Relaxed structures: Ga5As3Se3

In Ga5As3Se3, one As atom in 12 (site 1 of 2) was replaced by S, Ge or Te. All runs used one cell of 44 atoms, in which the atoms and the lattice relaxed.

Ga5As3Se3 (Pmm2), relaxed in PBEsol (GPAW):
{"group": "Pmm2", "cell": {"a": 3.953, "b": 11.839, "c": 5.645}, "sites": [["As", "1c", 0.5, 0, 0.2551], ["As", "2g", 0, 0.1725, 0.7585], ["Ga", "1a", 0, 0, 0.9998], ["Ga", "2g", 0, 0.3426, 0.01], ["Ga", "2h", 0.5, 0.1705, 0.5032], ["Se", "1b", 0, 0.5, 0.7532], ["Se", "2h", 0.5, 0.348, 0.2802]]}

Ga5As3Se3 (Pmm2), relaxed in rVV10 (our DFT code):
{"group": "Pmm2", "cell": {"a": 4.018, "b": 12.013, "c": 5.723}, "sites": [["As", "1c", 0.5, 0, 0.2556], ["As", "2g", 0, 0.1722, 0.7587], ["Ga", "1a", 0, 0, 0.0013], ["Ga", "2g", 0, 0.3429, 0.0085], ["Ga", "2h", 0.5, 0.1707, 0.504], ["Se", "1b", 0, 0.5, 0.7516], ["Se", "2h", 0.5, 0.3483, 0.2805]]}

Ga5As3Se3 (Pmm2), relaxed in r2SCAN+D3(BJ)-ATM (our DFT code):
{"group": "Pmm2", "cell": {"a": 3.934, "b": 11.785, "c": 5.622}, "sites": [["As", "1c", 0.5, 0, 0.255], ["As", "2g", 0, 0.1715, 0.7582], ["Ga", "1a", 0, 0, 0.0012], ["Ga", "2g", 0, 0.3415, 0.0088], ["Ga", "2h", 0.5, 0.1691, 0.5045], ["Se", "1b", 0, 0.5, 0.7583], ["Se", "2h", 0.5, 0.3444, 0.2772]]}

S substituting for As (site 1 of 2) in Ga5As3Se3 (Pmm2), 1 in 12, relaxed in r2SCAN (our DFT code):
{"group": "Amm2", "cell": {"a": 11.84, "b": 15.895, "c": 11.296}, "sites": [["As", "2a", 0, 0, 0.498], ["As", "4d", 0, 0.2493, 0.9967], ["As", "8f", 0.1701, 0.1255, 0.7473], ["As", "8f", 0.1719, 0.1239, 0.2454], ["Ga", "4c", 0.1688, 0, 0.3734], ["Ga", "4c", 0.1692, 0, 0.8705], ["Ga", "4d", 0, 0.1254, 0.6239], ["Ga", "4d", 0, 0.1259, 0.1252], ["Ga", "8f", 0.1686, 0.2491, 0.3722], ["Ga", "8f", 0.3416, 0.1264, 0.1191], ["Ga", "8f", 0.3417, 0.124, 0.6214], ["S", "2a", 0, 0, 0.9973], ["Se", "4c", 0.3392, 0, 0.988], ["Se", "4c", 0.3431, 0, 0.4875], ["Se", "4e", 0.5, 0.1246, 0.2437], ["Se", "4e", 0.5, 0.1251, 0.7465], ["Se", "8f", 0.3423, 0.2485, 0.4872]]}

S substituting for As (site 1 of 2) in Ga5As3Se3 (Pmm2), 1 in 12, relaxed in PBEsol (GPAW):
{"group": "Amm2", "cell": {"a": 11.85, "b": 15.88, "c": 11.266}, "sites": [["As", "2a", 0, 0, 0.4979], ["As", "4d", 0, 0.2492, 0.9962], ["As", "8f", 0.1713, 0.1256, 0.747], ["As", "8f", 0.1732, 0.1237, 0.2445], ["Ga", "4c", 0.1708, 0, 0.3743], ["Ga", "4c", 0.1708, 0, 0.872], ["Ga", "4d", 0, 0.1254, 0.1255], ["Ga", "4d", 0, 0.1256, 0.6248], ["Ga", "8f", 0.1706, 0.2489, 0.3727], ["Ga", "8f", 0.3434, 0.1239, 0.6212], ["Ga", "8f", 0.3437, 0.1264, 0.1184], ["S", "2a", 0, 0, 0.9975], ["Se", "4c", 0.3453, 0, 0.9854], ["Se", "4c", 0.3483, 0, 0.4852], ["Se", "4e", 0.5, 0.1248, 0.2486], ["Se", "4e", 0.5, 0.1251, 0.7514], ["Se", "8f", 0.3475, 0.2483, 0.4848]]}

S substituting for As (site 1 of 2) in Ga5As3Se3 (Pmm2), 1 in 12, relaxed in rVV10 (our DFT code):
{"group": "Amm2", "cell": {"a": 12.035, "b": 16.13, "c": 11.424}, "sites": [["As", "2a", 0, 0, 0.4974], ["As", "4d", 0, 0.2492, 0.9959], ["As", "8f", 0.1711, 0.1255, 0.7467], ["As", "8f", 0.173, 0.1238, 0.2444], ["Ga", "4c", 0.171, 0, 0.3738], ["Ga", "4c", 0.172, 0, 0.8716], ["Ga", "4d", 0, 0.1255, 0.1252], ["Ga", "4d", 0, 0.1255, 0.6244], ["Ga", "8f", 0.1707, 0.249, 0.3724], ["Ga", "8f", 0.3439, 0.124, 0.6218], ["Ga", "8f", 0.3442, 0.1263, 0.1195], ["S", "2a", 0, 0, 0.9974], ["Se", "4c", 0.3464, 0, 0.9854], ["Se", "4c", 0.3486, 0, 0.4847], ["Se", "4e", 0.5, 0.125, 0.2497], ["Se", "4e", 0.5, 0.1251, 0.7518], ["Se", "8f", 0.3477, 0.2485, 0.4843]]}

S substituting for As (site 1 of 2) in Ga5As3Se3 (Pmm2), 1 in 12, relaxed in r2SCAN+D3(BJ)-ATM (our DFT code):
{"group": "Amm2", "cell": {"a": 11.763, "b": 15.86, "c": 11.222}, "sites": [["As", "2a", 0, 0, 0.498], ["As", "4d", 0, 0.2495, 0.9966], ["As", "8f", 0.1703, 0.1255, 0.7472], ["As", "8f", 0.172, 0.1239, 0.2452], ["Ga", "4c", 0.1693, 0, 0.3732], ["Ga", "4c", 0.1698, 0, 0.8705], ["Ga", "4d", 0, 0.1254, 0.6236], ["Ga", "4d", 0, 0.1259, 0.1244], ["Ga", "8f", 0.1694, 0.2491, 0.372], ["Ga", "8f", 0.3422, 0.124, 0.6213], ["Ga", "8f", 0.3422, 0.1264, 0.119], ["S", "2a", 0, 0, 0.9974], ["Se", "4c", 0.3412, 0, 0.9875], ["Se", "4c", 0.3447, 0, 0.4869], ["Se", "4e", 0.5, 0.1246, 0.2461], ["Se", "4e", 0.5, 0.1249, 0.7486], ["Se", "8f", 0.3441, 0.2486, 0.4869]]}

S substituting for As (site 1 of 2) in Ga5As3Se3 (Pmm2), 1 in 12, relaxed in HSE06 (our DFT code):
{"group": "Amm2", "cell": {"a": 11.905, "b": 15.896, "c": 11.353}, "sites": [["As", "2a", 0, 0, 0.4976], ["As", "4d", 0, 0.2492, 0.9965], ["As", "8f", 0.1702, 0.1255, 0.747], ["As", "8f", 0.172, 0.1241, 0.2454], ["Ga", "4c", 0.1686, 0, 0.3737], ["Ga", "4c", 0.1688, 0, 0.871], ["Ga", "4d", 0, 0.1255, 0.6241], ["Ga", "4d", 0, 0.1257, 0.1257], ["Ga", "8f", 0.1686, 0.2493, 0.3727], ["Ga", "8f", 0.3415, 0.1241, 0.6213], ["Ga", "8f", 0.3416, 0.1263, 0.1194], ["S", "2a", 0, 0, 0.9967], ["Se", "4c", 0.3383, 0, 0.9885], ["Se", "4c", 0.3418, 0, 0.488], ["Se", "4e", 0.5, 0.1243, 0.2424], ["Se", "4e", 0.5, 0.1249, 0.7446], ["Se", "8f", 0.3415, 0.2488, 0.4877]]}

Ge substituting for As (site 1 of 2) in Ga5As3Se3 (Pmm2), 1 in 12, spin-polarized, relaxed in r2SCAN (our DFT code):
{"group": "Amm2", "cell": {"a": 11.864, "b": 15.709, "c": 11.37}, "sites": [["As", "2a", 0, 0, 0.4976], ["As", "4d", 0, 0.2498, 0.9987], ["As", "8f", 0.1703, 0.1258, 0.2472], ["As", "8f", 0.1717, 0.1243, 0.7458], ["Ga", "4c", 0.1653, 0, 0.8764], ["Ga", "4c", 0.1678, 0, 0.3727], ["Ga", "4d", 0, 0.1223, 0.1235], ["Ga", "4d", 0, 0.125, 0.6253], ["Ga", "8f", 0.1677, 0.2492, 0.8735], ["Ga", "8f", 0.3379, 0.1261, 0.6188], ["Ga", "8f", 0.338, 0.1238, 0.1208], ["Ge", "2a", 0, 0, 0.9974], ["Se", "4c", 0.3424, 0, 0.4871], ["Se", "4c", 0.3448, 0, 0.9868], ["Se", "4e", 0.5, 0.1249, 0.7408], ["Se", "4e", 0.5, 0.1255, 0.2432], ["Se", "8f", 0.343, 0.2485, 0.987]]}

Ge substituting for As (site 1 of 2) in Ga5As3Se3 (Pmm2), 1 in 12, spin-polarized, relaxed in PBEsol (GPAW):
{"group": "Amm2", "cell": {"a": 11.865, "b": 15.71, "c": 11.353}, "sites": [["As", "2a", 0, 0, 0.4972], ["As", "4d", 0, 0.2497, 0.9986], ["As", "8f", 0.1713, 0.1259, 0.2468], ["As", "8f", 0.1729, 0.1241, 0.7454], ["Ga", "4c", 0.1677, 0, 0.8775], ["Ga", "4c", 0.1699, 0, 0.3733], ["Ga", "4d", 0, 0.1222, 0.1243], ["Ga", "4d", 0, 0.1249, 0.6261], ["Ga", "8f", 0.1696, 0.249, 0.8743], ["Ga", "8f", 0.3398, 0.1261, 0.6181], ["Ga", "8f", 0.3399, 0.1238, 0.1204], ["Ge", "2a", 0, 0, 0.9968], ["Se", "4c", 0.3473, 0, 0.4848], ["Se", "4c", 0.3497, 0, 0.9846], ["Se", "4e", 0.5, 0.1248, 0.7451], ["Se", "4e", 0.5, 0.1255, 0.2476], ["Se", "8f", 0.348, 0.2484, 0.9847]]}

Ge substituting for As (site 1 of 2) in Ga5As3Se3 (Pmm2), 1 in 12, spin-polarized, relaxed in rVV10 (our DFT code):
{"group": "Amm2", "cell": {"a": 12.037, "b": 15.981, "c": 11.502}, "sites": [["As", "2a", 0, 0, 0.4969], ["As", "4d", 0, 0.2497, 0.998], ["As", "8f", 0.1711, 0.1258, 0.2465], ["As", "8f", 0.1726, 0.1242, 0.7452], ["Ga", "4c", 0.1677, 0, 0.8769], ["Ga", "4c", 0.1702, 0, 0.3729], ["Ga", "4d", 0, 0.1224, 0.1234], ["Ga", "4d", 0, 0.125, 0.6251], ["Ga", "8f", 0.17, 0.2491, 0.8736], ["Ga", "8f", 0.3404, 0.1261, 0.6191], ["Ga", "8f", 0.3405, 0.1239, 0.1211], ["Ge", "2a", 0, 0, 0.9967], ["Se", "4c", 0.3478, 0, 0.4848], ["Se", "4c", 0.35, 0, 0.9846], ["Se", "4e", 0.5, 0.1249, 0.7465], ["Se", "4e", 0.5, 0.1254, 0.2488], ["Se", "8f", 0.3485, 0.2485, 0.9847]]}

Ge substituting for As (site 1 of 2) in Ga5As3Se3 (Pmm2), 1 in 12, spin-polarized, relaxed in r2SCAN+D3(BJ)-ATM (our DFT code):
{"group": "Amm2", "cell": {"a": 11.811, "b": 15.642, "c": 11.305}, "sites": [["As", "2a", 0, 0, 0.4974], ["As", "4d", 0, 0.2498, 0.9986], ["As", "8f", 0.1705, 0.1258, 0.247], ["As", "8f", 0.172, 0.1243, 0.7455], ["Ga", "4c", 0.1659, 0, 0.8765], ["Ga", "4c", 0.1683, 0, 0.3727], ["Ga", "4d", 0, 0.1224, 0.1236], ["Ga", "4d", 0, 0.125, 0.6254], ["Ga", "8f", 0.1682, 0.2491, 0.8735], ["Ga", "8f", 0.3387, 0.1261, 0.6188], ["Ga", "8f", 0.3387, 0.1238, 0.1208], ["Ge", "2a", 0, 0, 0.9972], ["Se", "4c", 0.3439, 0, 0.4864], ["Se", "4c", 0.3463, 0, 0.986], ["Se", "4e", 0.5, 0.125, 0.7428], ["Se", "4e", 0.5, 0.1253, 0.2451], ["Se", "8f", 0.3445, 0.2485, 0.9863]]}

Te substituting for As (site 1 of 2) in Ga5As3Se3 (Pmm2), 1 in 12, relaxed in r2SCAN (our DFT code):
{"group": "Amm2", "cell": {"a": 11.889, "b": 15.987, "c": 11.382}, "sites": [["As", "2a", 0, 0, 0.4978], ["As", "4d", 0, 0.2483, 0.4979], ["As", "8f", 0.1729, 0.127, 0.7438], ["As", "8f", 0.1737, 0.1257, 0.2497], ["Ga", "4c", 0.1683, 0, 0.3738], ["Ga", "4c", 0.1856, 0, 0.8601], ["Ga", "4d", 0, 0.1236, 0.624], ["Ga", "4d", 0, 0.1353, 0.1361], ["Ga", "8f", 0.17, 0.2493, 0.8745], ["Ga", "8f", 0.3419, 0.1261, 0.1207], ["Ga", "8f", 0.3424, 0.1258, 0.6172], ["Se", "4c", 0.3417, 0, 0.4871], ["Se", "4c", 0.3454, 0, 0.9901], ["Se", "4e", 0.5, 0.1247, 0.2446], ["Se", "4e", 0.5, 0.125, 0.7417], ["Se", "8f", 0.3435, 0.249, 0.9868], ["Te", "2a", 0, 0, 0.9963]]}

Te substituting for As (site 1 of 2) in Ga5As3Se3 (Pmm2), 1 in 12, relaxed in PBEsol (GPAW):
{"group": "Amm2", "cell": {"a": 11.892, "b": 15.979, "c": 11.349}, "sites": [["As", "2a", 0, 0, 0.4976], ["As", "4d", 0, 0.2484, 0.4974], ["As", "8f", 0.1739, 0.1272, 0.7434], ["As", "8f", 0.175, 0.1254, 0.2489], ["Ga", "4c", 0.1702, 0, 0.3745], ["Ga", "4c", 0.1866, 0, 0.8612], ["Ga", "4d", 0, 0.1237, 0.6248], ["Ga", "4d", 0, 0.1347, 0.1363], ["Ga", "8f", 0.1718, 0.2495, 0.8751], ["Ga", "8f", 0.3438, 0.1261, 0.1201], ["Ga", "8f", 0.3441, 0.1256, 0.617], ["Se", "4c", 0.3468, 0, 0.4849], ["Se", "4c", 0.3506, 0, 0.9881], ["Se", "4e", 0.5, 0.1247, 0.2493], ["Se", "4e", 0.5, 0.1251, 0.7467], ["Se", "8f", 0.3485, 0.2492, 0.9845], ["Te", "2a", 0, 0, 0.996]]}

Te substituting for As (site 1 of 2) in Ga5As3Se3 (Pmm2), 1 in 12, relaxed in rVV10 (our DFT code):
{"group": "Amm2", "cell": {"a": 12.083, "b": 16.225, "c": 11.511}, "sites": [["As", "2a", 0, 0, 0.4972], ["As", "4d", 0, 0.2482, 0.4973], ["As", "8f", 0.1738, 0.1271, 0.7431], ["As", "8f", 0.1747, 0.1255, 0.2488], ["Ga", "4c", 0.1706, 0, 0.3742], ["Ga", "4c", 0.1879, 0, 0.8605], ["Ga", "4d", 0, 0.1235, 0.6243], ["Ga", "4d", 0, 0.1351, 0.1361], ["Ga", "8f", 0.1722, 0.2495, 0.875], ["Ga", "8f", 0.3442, 0.1261, 0.1211], ["Ga", "8f", 0.3447, 0.1257, 0.6179], ["Se", "4c", 0.3476, 0, 0.4844], ["Se", "4c", 0.3516, 0, 0.9874], ["Se", "4e", 0.5, 0.1246, 0.2502], ["Se", "4e", 0.5, 0.1252, 0.7476], ["Se", "8f", 0.3492, 0.2491, 0.9841], ["Te", "2a", 0, 0, 0.9954]]}

Te substituting for As (site 1 of 2) in Ga5As3Se3 (Pmm2), 1 in 12, relaxed in r2SCAN+D3(BJ)-ATM (our DFT code):
{"group": "Amm2", "cell": {"a": 11.836, "b": 15.92, "c": 11.313}, "sites": [["As", "2a", 0, 0, 0.4977], ["As", "4d", 0, 0.2483, 0.4977], ["As", "8f", 0.1732, 0.127, 0.7435], ["As", "8f", 0.174, 0.1256, 0.2494], ["Ga", "4c", 0.1689, 0, 0.3738], ["Ga", "4c", 0.1862, 0, 0.8601], ["Ga", "4d", 0, 0.1236, 0.6241], ["Ga", "4d", 0, 0.1352, 0.1361], ["Ga", "8f", 0.1706, 0.2493, 0.8746], ["Ga", "8f", 0.3426, 0.1261, 0.1208], ["Ga", "8f", 0.3431, 0.1258, 0.6172], ["Se", "4c", 0.3433, 0, 0.4864], ["Se", "4c", 0.347, 0, 0.9895], ["Se", "4e", 0.5, 0.1247, 0.2467], ["Se", "4e", 0.5, 0.125, 0.7438], ["Se", "8f", 0.3451, 0.2489, 0.9861], ["Te", "2a", 0, 0, 0.9961]]}

Te substituting for As (site 1 of 2) in Ga5As3Se3 (Pmm2), 1 in 12, relaxed in HSE06 (our DFT code):
{"group": "Amm2", "cell": {"a": 11.988, "b": 15.967, "c": 11.439}, "sites": [["As", "2a", 0, 0, 0.4975], ["As", "4d", 0, 0.2484, 0.4974], ["As", "8f", 0.1729, 0.127, 0.7436], ["As", "8f", 0.1739, 0.1255, 0.249], ["Ga", "4c", 0.1681, 0, 0.3743], ["Ga", "4c", 0.1849, 0, 0.861], ["Ga", "4d", 0, 0.1236, 0.6246], ["Ga", "4d", 0, 0.1352, 0.1367], ["Ga", "8f", 0.1697, 0.2495, 0.875], ["Ga", "8f", 0.342, 0.1261, 0.1209], ["Ga", "8f", 0.3423, 0.1257, 0.6178], ["Se", "4c", 0.3403, 0, 0.4877], ["Se", "4c", 0.3441, 0, 0.9902], ["Se", "4e", 0.5, 0.1246, 0.2426], ["Se", "4e", 0.5, 0.1251, 0.74], ["Se", "8f", 0.3421, 0.2492, 0.9873], ["Te", "2a", 0, 0, 0.9957]]}

Te substituting for As (site 1 of 2) in Ga5As3Se3 (Pmm2), 1 in 12, relaxed in LDA (CP2K):
{"group": "Amm2", "cell": {"a": 11.761, "b": 15.786, "c": 11.203}, "sites": [["As", "2a", 0, 0, 0.4975], ["As", "4d", 0, 0.2482, 0.4973], ["As", "8f", 0.1739, 0.1272, 0.7431], ["As", "8f", 0.1748, 0.1255, 0.2489], ["Ga", "4c", 0.1706, 0, 0.3746], ["Ga", "4c", 0.1876, 0, 0.861], ["Ga", "4d", 0, 0.1236, 0.6247], ["Ga", "4d", 0, 0.135, 0.1363], ["Ga", "8f", 0.1723, 0.2495, 0.8753], ["Ga", "8f", 0.3439, 0.1261, 0.1206], ["Ga", "8f", 0.3444, 0.1257, 0.6173], ["Se", "4c", 0.348, 0, 0.484], ["Se", "4c", 0.3524, 0, 0.9874], ["Se", "4e", 0.5, 0.1246, 0.2507], ["Se", "4e", 0.5, 0.1251, 0.748], ["Se", "8f", 0.3499, 0.249, 0.9837], ["Te", "2a", 0, 0, 0.9956]]}
